Relaxed structures from a DFT study of Sb on Ga's site in GaAs (F-43m)

They can include metastable forms, forms that only their symmetry keeps from distorting, and reference structures, such as a clean host or a free molecule. Many lattices were held, and may come from another functional. Learned potentials proposed many of the starting structures, and made any amorphous part.

A supercell with the defect (108 As, 107 Ga and 1 Sb atoms), relaxed in r2SCAN:
216
Lattice="0 0 -17.0037 17.0042 0 0 0 -17.0043 0" pbc="T T T"
Ga 14.173 -14.173 -16.968
Ga 0.002 -11.327 -17.001
Ga 11.341 -11.341 -17.001
Ga 11.327 -0.002 -17.001
Sb 0.13 -0.13 -16.873
As 7.085 -15.586 -15.588
As 12.737 -15.587 -15.578
As 4.304 -12.699 -15.579
As 9.915 -12.75 -15.586
As 15.587 -12.737 -15.578
As 1.419 -9.915 -15.585
As 7.095 -9.902 -15.582
As 12.75 -9.915 -15.586
As 4.246 -7.078 -15.587
As 9.902 -7.095 -15.583
As 15.586 -7.085 -15.588
As 12.699 -4.304 -15.579
As 1.398 -4.222 -15.605
As 7.078 -4.246 -15.587
As 4.222 -1.399 -15.605
As 9.915 -1.419 -15.585
As 1.578 -15.313 -15.426
As 15.312 -1.577 -15.426
Ga 5.678 -14.163 -14.166
Ga 11.324 -14.163 -14.163
Ga 2.838 -11.327 -14.166
Ga 8.502 -11.331 -14.167
Ga 14.163 -11.325 -14.163
Ga -0.001 -8.5 -14.167
Ga 5.665 -8.494 -14.169
Ga 11.33 -8.502 -14.167
Ga 8.494 -5.665 -14.169
Ga 14.163 -5.678 -14.166
Ga 2.82 -5.648 -14.183
Ga 5.648 -2.82 -14.183
Ga 11.327 -2.838 -14.166
Ga 8.5 0.001 -14.167
Ga 2.859 -16.958 -14.145
Ga 14.078 -16.992 -14.091
Ga 16.992 -14.078 -14.091
Ga 16.958 -2.858 -14.146
As 15.583 -15.583 -12.751
As 12.751 -12.751 -12.751
As 4.253 -9.912 -12.751
As 1.416 -7.078 -12.758
As 7.082 -7.082 -12.753
As 9.912 -4.253 -12.751
As 4.244 -4.244 -12.76
As 1.398 -1.399 -12.782
As 7.078 -1.416 -12.758
As 4.28 -15.575 -12.724
As 9.915 -15.586 -12.748
As 1.425 -12.699 -12.699
As 7.089 -12.749 -12.749
As 9.919 -9.919 -12.749
As 15.586 -9.915 -12.748
As 12.749 -7.089 -12.749
As 15.575 -4.28 -12.724
As 12.699 -1.425 -12.699
Ga 2.82 -2.82 -11.356
Ga 5.684 -17.002 -11.32
Ga 17.001 -17.001 -11.335
Ga 2.837 -14.163 -11.326
Ga 8.503 -14.167 -11.332
Ga 14.167 -14.167 -11.331
Ga -0.001 -11.306 -11.301
Ga 5.669 -11.332 -11.335
Ga 11.335 -11.335 -11.33
Ga 2.835 -8.494 -11.339
Ga 8.5 -8.5 -11.336
Ga 14.167 -8.503 -11.331
Ga 5.664 -5.664 -11.34
Ga 11.332 -5.669 -11.335
Ga 17.002 -5.684 -11.32
Ga 8.494 -2.834 -11.339
Ga 14.163 -2.837 -11.326
Ga 11.305 0.001 -11.301
As 1.416 -15.586 -9.919
As 7.095 -15.584 -9.909
As 12.75 -15.584 -9.915
As 9.921 -12.753 -9.915
As 4.255 -12.749 -9.915
As 15.584 -12.75 -9.915
As 1.421 -9.902 -9.909
As 7.086 -9.918 -9.918
As 12.753 -9.921 -9.915
As 4.251 -7.082 -9.922
As 9.918 -7.086 -9.918
As 15.584 -7.095 -9.909
As 7.082 -4.251 -9.922
As 12.749 -4.255 -9.915
As 1.416 -4.246 -9.926
As 4.246 -1.417 -9.926
As 9.902 -1.421 -9.909
As 15.586 -1.416 -9.919
Ga 0 -14.168 -8.503
Ga 5.672 -14.167 -8.501
Ga 11.34 -14.169 -8.494
Ga 2.836 -11.33 -8.502
Ga 8.504 -11.336 -8.5
Ga 14.169 -11.34 -8.494
Ga 0.001 -8.509 -8.495
Ga 5.668 -8.5 -8.504
Ga 11.336 -8.504 -8.5
Ga 2.834 -5.665 -8.51
Ga 8.5 -5.668 -8.504
Ga 14.167 -5.672 -8.501
Ga -0.001 -2.837 -8.504
Ga 5.665 -2.835 -8.51
Ga 11.33 -2.836 -8.502
Ga 2.837 0.001 -8.504
Ga 8.509 -0.001 -8.495
Ga 14.168 0 -8.503
As 4.256 -15.586 -7.089
As 9.925 -15.587 -7.079
As 15.587 -15.587 -7.087
As 7.089 -12.753 -7.083
As 12.756 -12.756 -7.077
As 1.418 -12.75 -7.089
As 4.254 -9.919 -7.085
As 9.921 -9.921 -7.083
As 15.587 -9.925 -7.079
As 1.421 -7.095 -7.102
As 7.086 -7.086 -7.086
As 12.753 -7.089 -7.083
As 4.253 -4.253 -7.092
As 9.919 -4.254 -7.085
As 15.586 -4.256 -7.089
As 1.419 -1.419 -7.089
As 7.095 -1.421 -7.102
As 12.75 -1.418 -7.089
Ga 2.841 -14.163 -5.68
Ga 8.51 -14.169 -5.664
Ga 14.176 -14.176 -5.661
Ga 0.003 -11.341 -5.663
Ga 5.673 -11.335 -5.669
Ga 11.34 -11.34 -5.664
Ga 2.836 -8.502 -5.674
Ga 8.504 -8.504 -5.669
Ga 14.169 -8.509 -5.664
Ga -0.001 -5.703 -5.698
Ga 5.669 -5.669 -5.672
Ga 11.335 -5.674 -5.669
Ga 2.838 -2.838 -5.677
Ga 8.502 -2.836 -5.674
Ga 14.163 -2.841 -5.68
Ga 0.002 -0.002 -5.677
Ga 5.703 0.001 -5.699
Ga 11.341 -0.003 -5.663
As 1.426 -15.587 -4.267
As 7.089 -15.584 -4.254
As 4.253 -12.751 -4.253
As 1.418 -9.915 -4.254
As 7.089 -9.921 -4.251
As 4.255 -7.089 -4.255
As 9.921 -7.089 -4.251
As 15.584 -7.089 -4.254
As 1.425 -4.304 -4.305
As 7.089 -4.255 -4.256
As 12.751 -4.253 -4.253
As 4.304 -1.425 -4.305
As 9.915 -1.418 -4.254
As 15.587 -1.426 -4.267
As 12.764 -15.596 -4.24
As 9.927 -12.756 -4.248
As 15.596 -12.764 -4.24
As 12.756 -9.927 -4.248
Ga 2.913 -16.992 -2.926
Ga 16.992 -2.913 -2.926
Ga 0.035 -14.173 -2.831
Ga 5.673 -14.167 -2.837
Ga 11.343 -14.176 -2.828
Ga 2.841 -11.325 -2.842
Ga 8.509 -11.34 -2.835
Ga 14.176 -11.343 -2.828
Ga 0 -8.501 -2.836
Ga 5.672 -8.503 -2.837
Ga 11.34 -8.51 -2.835
Ga 2.837 -5.678 -2.841
Ga 8.503 -5.672 -2.837
Ga 14.167 -5.673 -2.837
Ga 5.678 -2.837 -2.841
Ga 11.324 -2.841 -2.841
Ga 8.501 0 -2.836
Ga 14.173 -0.035 -2.831
As 1.577 -1.577 -1.692
As 4.253 -15.583 -1.421
As 9.917 -15.587 -1.417
As 15.579 -15.579 -1.425
As 12.764 -12.764 -1.408
As 1.426 -12.737 -1.417
As 7.089 -12.75 -1.42
As 4.256 -9.915 -1.418
As 9.925 -9.925 -1.417
As 15.587 -9.917 -1.417
As 1.416 -7.085 -1.418
As 7.095 -7.095 -1.42
As 12.75 -7.089 -1.42
As 4.28 -4.28 -1.429
As 9.915 -4.256 -1.418
As 15.583 -4.253 -1.421
As 7.085 -1.416 -1.418
As 12.737 -1.426 -1.417
Ga 5.669 -17.001 -0.003
Ga 8.501 -14.168 0
Ga 2.913 -14.078 -0.012
Ga 5.703 -11.305 -0.001
Ga 2.837 -8.5 -0.001
Ga 8.509 -8.509 0.001
Ga 14.168 -8.501 0
Ga 5.684 -5.684 -0.002
Ga 11.305 -5.703 -0.001
Ga 17.001 -5.669 -0.003
Ga 2.858 -2.858 -0.046
Ga 14.078 -2.913 -0.012
Ga 8.5 -2.837 -0.001

A supercell with the defect (108 As, 107 Ga and 1 Sb atoms, charge +2), relaxed in r2SCAN:
216
Lattice="0 0 -17.0037 17.0042 0 0 0 -17.0043 0" pbc="T T T"
Ga 14.115 -14.117 -16.95
Ga 11.327 -11.327 -16.998
Ga 5.677 -5.676 -16.997
Ga 2.887 -2.886 -16.946
As 7.09 -15.586 -15.586
As 12.731 -15.584 -15.584
As 4.258 -12.746 -15.58
As 9.915 -12.75 -15.587
As 15.584 -12.732 -15.584
As 1.418 -9.915 -15.585
As 7.086 -9.918 -15.586
As 12.75 -9.916 -15.586
As 4.255 -7.089 -15.586
As 9.918 -7.086 -15.585
As 15.586 -7.09 -15.585
As 1.421 -4.275 -15.582
As 7.089 -4.255 -15.586
As 12.745 -4.259 -15.579
As 4.277 -1.422 -15.582
As 9.914 -1.418 -15.585
As 1.51 -15.499 -15.493
As 15.497 -1.511 -15.492
Ga 5.679 -14.17 -14.17
Ga 11.319 -14.155 -14.155
Ga 2.835 -11.326 -14.169
Ga 8.501 -11.333 -14.167
Ga 14.156 -11.32 -14.155
Ga 0.001 -8.503 -14.164
Ga 5.673 -8.504 -14.166
Ga 11.332 -8.501 -14.166
Ga 2.85 -5.687 -14.154
Ga 8.504 -5.673 -14.166
Ga 14.17 -5.68 -14.168
Ga 5.688 -2.851 -14.153
Ga 11.325 -2.835 -14.168
Ga 8.502 0 -14.165
Ga 14.119 -16.95 -14.119
Ga 16.951 -14.12 -14.119
Ga 0.057 -2.887 -14.116
Ga 2.887 -0.059 -14.118
As 7.085 -12.752 -12.752
As 4.252 -9.919 -12.752
As 9.917 -9.918 -12.752
As 7.086 -7.087 -12.751
As 12.751 -7.086 -12.751
As 9.918 -4.253 -12.751
As 4.258 -15.58 -12.746
As 9.916 -15.587 -12.75
As 15.584 -15.584 -12.732
As 1.425 -12.746 -12.745
As 12.749 -12.75 -12.75
As 15.587 -9.916 -12.75
As 1.418 -7.089 -12.749
As 4.255 -4.256 -12.748
As 15.579 -4.259 -12.744
As 1.422 -1.422 -12.728
As 7.089 -1.417 -12.749
As 12.745 -1.424 -12.745
Ga 11.328 -16.999 -11.327
Ga 2.834 -14.171 -11.325
Ga 8.501 -14.168 -11.333
Ga 14.156 -14.156 -11.319
Ga 5.67 -11.336 -11.334
Ga 11.331 -11.331 -11.331
Ga 17 -11.328 -11.328
Ga 2.838 -8.505 -11.331
Ga 8.502 -8.503 -11.333
Ga 14.168 -8.502 -11.332
Ga 0.007 -5.677 -11.327
Ga 5.674 -5.675 -11.329
Ga 11.334 -5.67 -11.333
Ga 2.85 -2.851 -11.316
Ga 8.504 -2.838 -11.331
Ga 14.169 -2.835 -11.324
Ga 0 -0.001 -11.313
Ga 5.676 -0.007 -11.328
As 1.418 -15.586 -9.914
As 7.085 -15.586 -9.918
As 12.749 -15.586 -9.916
As 4.252 -12.752 -9.919
As 9.917 -12.752 -9.919
As 15.587 -12.75 -9.916
As 1.418 -9.918 -9.918
As 7.085 -9.919 -9.919
As 12.751 -9.918 -9.918
As 4.252 -7.087 -9.917
As 9.918 -7.085 -9.919
As 15.586 -7.086 -9.918
As 1.417 -4.255 -9.915
As 7.086 -4.253 -9.918
As 12.751 -4.253 -9.918
As 4.255 -1.418 -9.915
As 9.918 -1.418 -9.918
As 15.585 -1.419 -9.914
Ga 0 -14.165 -8.502
Ga 5.671 -14.167 -8.503
Ga 11.332 -14.167 -8.501
Ga 2.837 -11.333 -8.503
Ga 8.502 -11.334 -8.502
Ga 14.168 -11.332 -8.502
Ga 0.002 -8.502 -8.502
Ga 5.671 -8.503 -8.501
Ga 11.334 -8.502 -8.502
Ga 2.838 -5.673 -8.5
Ga 8.503 -5.671 -8.501
Ga 14.168 -5.672 -8.502
Ga 0 -2.839 -8.501
Ga 5.673 -2.838 -8.5
Ga 11.332 -2.837 -8.503
Ga 2.839 -0.001 -8.502
Ga 8.502 -0.001 -8.502
Ga 14.165 0 -8.502
As 4.254 -15.587 -7.088
As 9.917 -15.585 -7.087
As 15.585 -15.585 -7.09
As 7.085 -12.751 -7.087
As 12.751 -12.75 -7.087
As 1.417 -12.75 -7.088
As 4.252 -9.918 -7.086
As 9.918 -9.918 -7.086
As 15.585 -9.917 -7.087
As 1.418 -7.086 -7.085
As 7.085 -7.085 -7.085
As 12.752 -7.086 -7.086
As 4.253 -4.252 -7.085
As 9.918 -4.252 -7.086
As 15.587 -4.254 -7.088
As 1.418 -1.418 -7.089
As 7.086 -1.418 -7.086
As 12.75 -1.417 -7.088
Ga 5.676 -16.999 -5.676
Ga 2.848 -14.156 -5.685
Ga 8.502 -14.167 -5.672
Ga 14.169 -14.168 -5.68
Ga 0.006 -11.327 -5.677
Ga 5.673 -11.331 -5.673
Ga 11.334 -11.333 -5.67
Ga 2.837 -8.501 -5.671
Ga 8.502 -8.502 -5.67
Ga 14.168 -8.502 -5.672
Ga 5.67 -5.67 -5.669
Ga 11.331 -5.673 -5.673
Ga 17 -5.676 -5.675
Ga 2.835 -2.834 -5.678
Ga 8.501 -2.837 -5.672
Ga 14.155 -2.849 -5.684
Ga 0 0.001 -5.69
Ga 11.327 -0.005 -5.677
As 1.419 -15.584 -4.272
As 7.088 -15.586 -4.255
As 12.743 -15.577 -4.261
As 9.917 -12.75 -4.254
As 4.254 -12.749 -4.255
As 15.578 -12.743 -4.261
As 1.417 -9.915 -4.254
As 7.085 -9.917 -4.253
As 12.751 -9.917 -4.253
As 4.252 -7.085 -4.252
As 9.918 -7.085 -4.253
As 15.587 -7.088 -4.254
As 1.425 -4.258 -4.258
As 7.086 -4.252 -4.252
As 12.749 -4.255 -4.254
As 4.259 -1.424 -4.258
As 9.916 -1.417 -4.255
As 15.584 -1.419 -4.272
Ga 2.884 -16.951 -2.885
Ga 0.052 -14.117 -2.887
Ga 16.95 -2.885 -2.884
Ga 14.116 -0.053 -2.888
Ga 5.685 -14.156 -2.849
Ga 11.324 -14.168 -2.836
Ga 2.848 -11.32 -2.848
Ga 8.502 -11.332 -2.837
Ga 14.169 -11.323 -2.835
Ga 0.001 -8.502 -2.839
Ga 5.672 -8.501 -2.836
Ga 11.332 -8.502 -2.837
Ga 2.835 -5.679 -2.834
Ga 8.501 -5.672 -2.837
Ga 14.156 -5.685 -2.848
Ga 5.679 -2.834 -2.834
Ga 11.319 -2.849 -2.849
Ga 8.502 0 -2.84
As 15.487 -15.488 -1.516
As 1.51 -1.511 -1.505
As 4.272 -15.584 -1.421
As 9.914 -15.585 -1.42
As 1.419 -12.733 -1.42
As 7.087 -12.749 -1.418
As 12.743 -12.743 -1.427
As 4.254 -9.916 -1.417
As 9.917 -9.917 -1.419
As 15.585 -9.914 -1.419
As 1.419 -7.09 -1.418
As 7.086 -7.085 -1.419
As 12.75 -7.088 -1.417
As 4.259 -4.258 -1.424
As 9.916 -4.254 -1.417
As 15.584 -4.272 -1.419
As 7.09 -1.418 -1.419
As 12.731 -1.419 -1.421
Ga 2.885 -14.121 -0.054
Ga 14.118 -2.884 -0.053
Sb 16.998 -17.001 -0.004
Ga 8.501 -14.165 -0.001
Ga 0 -11.314 0
Ga 5.676 -11.328 -0.005
Ga 2.84 -8.503 0.001
Ga 8.502 -8.501 0.001
Ga 14.165 -8.502 0.001
Ga 0 -5.691 0.001
Ga 11.328 -5.676 -0.004
Ga 8.502 -2.839 0
Ga 5.69 0 -0.001
Ga 11.313 0.001 -0.001
